Relaxed structures from a DFT study of SiH4 adsorbed on θ-TaN(0001), with a full layer of NH in the places of the next N

They can include metastable forms and reference structures, such as a clean host or a free molecule. Learned potentials proposed many of the starting structures, and made any amorphous part.

A slab (H16N48SiTa48), relaxed in r2SCAN+rVV10 with the first 36 atoms held:
113
Lattice="10.1499 0 0 -5.0749 8.79 0 0 0 28" pbc="T T F"
Ta 0 0 5
Ta 5.075 0 5
Ta 2.537 1.465 5
Ta 7.612 1.465 5
Ta 0 2.93 5
Ta 5.075 2.93 5
Ta -2.537 4.395 5
Ta 2.537 4.395 5
Ta 0 5.86 5
Ta 5.075 5.86 5
Ta -2.537 7.325 5
Ta 2.537 7.325 5
N 3.383 0 6.44
N 8.458 0 6.44
N 0.846 1.465 6.44
N 5.921 1.465 6.44
N -1.692 2.93 6.44
N 3.383 2.93 6.44
N 0.846 4.395 6.44
N 5.921 4.395 6.44
N -1.692 5.86 6.44
N 3.383 5.86 6.44
N -4.229 7.325 6.44
N 0.846 7.325 6.44
Ta 0 0 7.88
Ta 5.075 0 7.88
Ta 2.537 1.465 7.88
Ta 7.612 1.465 7.88
Ta 0 2.93 7.88
Ta 5.075 2.93 7.88
Ta -2.537 4.395 7.88
Ta 2.537 4.395 7.88
Ta 0 5.86 7.88
Ta 5.075 5.86 7.88
Ta -2.537 7.325 7.88
Ta 2.537 7.325 7.88
N 3.383 -0.001 9.313
N 8.458 -0.001 9.313
N 0.845 1.464 9.313
N 5.92 1.465 9.313
N -1.692 2.929 9.313
N 3.383 2.929 9.313
N 0.845 4.395 9.313
N 5.92 4.394 9.313
N -1.692 5.86 9.313
N 3.383 5.859 9.313
N -4.229 7.324 9.313
N 0.846 7.324 9.313
Ta 2.536 1.463 10.77
Ta 7.612 1.464 10.77
Ta -0.001 2.929 10.77
Ta 5.074 2.928 10.77
Ta 2.536 4.393 10.77
Ta 7.611 4.394 10.77
Ta -0.001 5.859 10.77
Ta 5.074 5.858 10.77
Ta -2.538 7.324 10.77
Ta 2.537 7.323 10.77
Ta -0.001 8.789 10.77
Ta 5.074 8.789 10.77
N 0.845 1.464 12.175
N 5.921 1.464 12.175
N 3.382 2.928 12.176
N 8.457 2.929 12.175
N 0.845 4.395 12.175
N 5.92 4.393 12.175
N -1.693 5.86 12.176
N 3.382 5.859 12.175
N 0.846 7.324 12.175
N 5.92 7.324 12.175
N -1.692 8.789 12.175
N 3.384 8.789 12.176
Ta 2.536 1.462 13.64
Ta 7.612 1.463 13.638
Ta -0.002 2.93 13.635
Ta 5.073 2.927 13.638
Ta 2.536 4.392 13.638
Ta 7.611 4.394 13.638
Ta -0.002 5.859 13.638
Ta 5.073 5.856 13.635
Ta -2.539 7.324 13.64
Ta 2.537 7.323 13.638
Ta 0.001 8.788 13.635
Ta 5.075 8.788 13.64
N 3.388 0.001 14.87
N 8.458 0.001 14.873
N 0.844 1.47 14.87
N 5.922 1.466 14.871
N -1.691 2.931 14.871
N 3.384 2.931 14.873
N 0.846 4.396 14.871
N 5.921 4.396 14.871
N -1.691 5.861 14.873
N 3.384 5.86 14.871
N 0.846 7.326 14.871
N 5.919 7.322 14.87
H 3.424 0.007 15.88
H 8.463 0.006 15.885
H 0.831 1.503 15.88
H 5.925 1.47 15.883
H -1.687 2.937 15.883
H 3.387 2.936 15.885
H 0.848 4.401 15.883
H 5.923 4.402 15.883
H -1.688 5.867 15.885
H 3.388 5.866 15.883
H 0.85 7.333 15.883
H 5.906 7.3 15.88
H 0.294 0.003 17.781
H 2.393 1.213 17.782
H -2.684 7.58 17.783
Si 1.692 0.002 18.276
H 1.692 0.002 19.759

A slab (H16N48SiTa48), relaxed in rev-vdW-DF2 with the first 36 atoms held:
113
Lattice="10.1844 0 0 -5.0922 8.8199 0 0 0 28.0952" pbc="T T F"
Ta 0 0 5.017
Ta 5.092 0 5.017
Ta 2.546 1.47 5.017
Ta 7.638 1.47 5.017
Ta 0 2.94 5.017
Ta 5.092 2.94 5.017
Ta -2.546 4.41 5.017
Ta 2.546 4.41 5.017
Ta 0 5.88 5.017
Ta 5.092 5.88 5.017
Ta -2.546 7.35 5.017
Ta 2.546 7.35 5.017
N 3.394 0 6.462
N 8.487 0 6.462
N 0.849 1.47 6.462
N 5.941 1.47 6.462
N -1.698 2.94 6.462
N 3.395 2.94 6.462
N 0.849 4.41 6.462
N 5.941 4.41 6.462
N -1.698 5.88 6.462
N 3.394 5.88 6.462
N -4.243 7.35 6.462
N 0.849 7.35 6.462
Ta 0 0 7.907
Ta 5.092 0 7.907
Ta 2.546 1.47 7.907
Ta 7.638 1.47 7.907
Ta 0 2.94 7.907
Ta 5.092 2.94 7.907
Ta -2.546 4.41 7.907
Ta 2.546 4.41 7.907
Ta 0 5.88 7.907
Ta 5.092 5.88 7.907
Ta -2.546 7.35 7.907
Ta 2.546 7.35 7.907
N 3.395 0 9.345
N 8.487 0 9.345
N 0.848 1.47 9.345
N 5.941 1.47 9.345
N -1.698 2.94 9.345
N 3.395 2.94 9.345
N 0.848 4.41 9.345
N 5.941 4.41 9.345
N -1.697 5.88 9.345
N 3.395 5.88 9.345
N -4.244 7.35 9.345
N 0.848 7.35 9.345
Ta 10.183 -0.001 10.806
Ta 2.545 1.469 10.806
Ta 7.637 1.469 10.806
Ta -0.001 2.939 10.807
Ta 5.092 2.939 10.806
Ta -2.546 4.409 10.807
Ta 2.546 4.409 10.806
Ta -0.001 5.879 10.807
Ta 5.092 5.879 10.806
Ta -2.547 7.349 10.806
Ta 2.545 7.349 10.806
Ta -0.001 8.819 10.806
N 3.394 0 12.215
N 8.487 -0.001 12.215
N 0.848 1.471 12.216
N 5.94 1.469 12.215
N -1.698 2.94 12.216
N 3.395 2.94 12.215
N 0.849 4.41 12.216
N 5.942 4.41 12.216
N -1.698 5.88 12.216
N 3.395 5.88 12.215
N 0.848 7.349 12.216
N -4.244 7.35 12.215
Ta 10.183 0 13.683
Ta 2.545 1.47 13.683
Ta 7.637 1.467 13.68
Ta -0.001 2.94 13.684
Ta 5.092 2.939 13.683
Ta -2.546 4.409 13.684
Ta 2.547 4.409 13.68
Ta -0.001 5.878 13.684
Ta 5.092 5.879 13.683
Ta 2.545 7.348 13.683
Ta -2.548 7.35 13.68
Ta -0.001 8.818 13.683
N 3.395 0.001 14.922
N 8.487 0.001 14.922
N 0.849 1.471 14.924
N 5.941 1.471 14.922
N 3.396 2.941 14.922
N 8.485 2.937 14.92
N 0.853 4.411 14.921
N 5.941 4.411 14.924
N -1.699 5.884 14.921
N 3.396 5.881 14.922
N -4.243 7.352 14.922
N 0.849 7.351 14.924
H 3.397 0.006 15.944
H 8.489 0.006 15.944
H 0.852 1.476 15.945
H 5.945 1.475 15.944
H 3.399 2.947 15.944
H 8.474 2.917 15.941
H 0.885 4.416 15.94
H 5.945 4.416 15.945
H -1.71 5.915 15.94
H 3.399 5.885 15.944
H -4.24 7.357 15.944
H 0.852 7.355 15.946
H -0.146 3.192 17.911
H -2.256 4.407 17.912
H -0.149 5.627 17.909
Si -0.85 4.409 18.411
H -0.849 4.41 19.901

A slab (H16N48SiTa48), relaxed in vdW-DF2 with the first 36 atoms held:
113
Lattice="10.427 0 0 -5.2135 9.03 0 0 0 28.7644" pbc="T T F"
Ta 0 0 5.136
Ta 5.214 0 5.136
Ta 2.606 1.505 5.136
Ta 7.82 1.505 5.136
Ta 0 3.01 5.136
Ta 5.214 3.01 5.136
Ta -2.606 4.515 5.136
Ta 2.606 4.515 5.136
Ta 0 6.02 5.136
Ta 5.213 6.02 5.136
Ta -2.606 7.525 5.136
Ta 2.606 7.525 5.136
N 3.475 0 6.616
N 8.689 0 6.616
N 0.869 1.505 6.616
N 6.083 1.505 6.616
N -1.738 3.01 6.616
N 3.475 3.01 6.616
N 0.869 4.515 6.616
N 6.083 4.515 6.616
N -1.738 6.02 6.616
N 3.475 6.02 6.616
N -4.345 7.525 6.616
N 0.869 7.525 6.616
Ta 0 0 8.095
Ta 5.214 0 8.095
Ta 2.606 1.505 8.095
Ta 7.82 1.505 8.095
Ta 0 3.01 8.095
Ta 5.214 3.01 8.095
Ta -2.606 4.515 8.095
Ta 2.606 4.515 8.095
Ta 0 6.02 8.095
Ta 5.213 6.02 8.095
Ta -2.606 7.525 8.095
Ta 2.606 7.525 8.095
N 3.475 0 9.566
N 8.689 -0.001 9.566
N 0.869 1.504 9.566
N 6.082 1.504 9.566
N -1.738 3.01 9.566
N 3.475 3.009 9.566
N 0.869 4.514 9.566
N 6.082 4.514 9.566
N -1.738 6.02 9.566
N 3.475 6.02 9.566
N -4.345 7.525 9.566
N 0.869 7.525 9.566
Ta 10.426 -0.001 11.065
Ta 2.606 1.504 11.065
Ta 7.819 1.504 11.064
Ta -0.001 3.009 11.065
Ta 5.213 3.009 11.065
Ta -2.607 4.514 11.065
Ta 2.607 4.514 11.064
Ta -0.001 6.019 11.065
Ta 5.213 6.019 11.065
Ta -2.607 7.524 11.064
Ta 2.606 7.524 11.065
Ta -0.001 9.029 11.065
N 3.475 0 12.506
N 0.868 1.505 12.507
N 6.082 1.504 12.506
N 3.476 3.009 12.506
N 8.688 3.009 12.507
N 0.869 4.514 12.506
N 6.083 4.514 12.507
N -1.739 6.02 12.506
N 3.476 6.02 12.506
N -4.345 7.525 12.506
N 0.868 7.524 12.507
N 3.475 9.029 12.506
Ta 10.426 0 14.011
Ta 2.605 1.505 14.011
Ta 7.819 1.502 14.008
Ta -0.001 3.01 14.011
Ta 5.214 3.009 14.011
Ta -2.606 4.514 14.011
Ta 2.608 4.514 14.008
Ta -0.001 6.018 14.011
Ta 5.214 6.019 14.011
Ta -2.608 7.525 14.008
Ta 2.605 7.523 14.011
Ta -0.001 9.028 14.011
N 3.476 0.001 15.26
N 8.689 0.001 15.26
N 0.869 1.506 15.262
N 6.083 1.506 15.26
N 3.476 3.011 15.26
N 8.687 3.007 15.258
N 0.873 4.516 15.258
N 6.083 4.516 15.262
N -1.74 6.024 15.258
N 3.476 6.021 15.26
N -4.344 7.526 15.26
N 0.869 7.525 15.262
H 3.477 0.004 16.277
H 8.69 0.004 16.277
H 0.869 1.512 16.279
H 6.085 1.508 16.277
H 3.478 3.015 16.277
H 8.676 2.987 16.274
H 0.902 4.519 16.274
H 6.088 4.519 16.279
H 3.479 6.023 16.277
H -1.751 6.051 16.274
H -4.341 7.53 16.277
H 0.87 7.526 16.279
H -0.173 3.303 18.326
H -2.268 4.509 18.326
H -0.176 5.72 18.324
Si -0.872 4.511 18.82
H -0.871 4.513 20.299
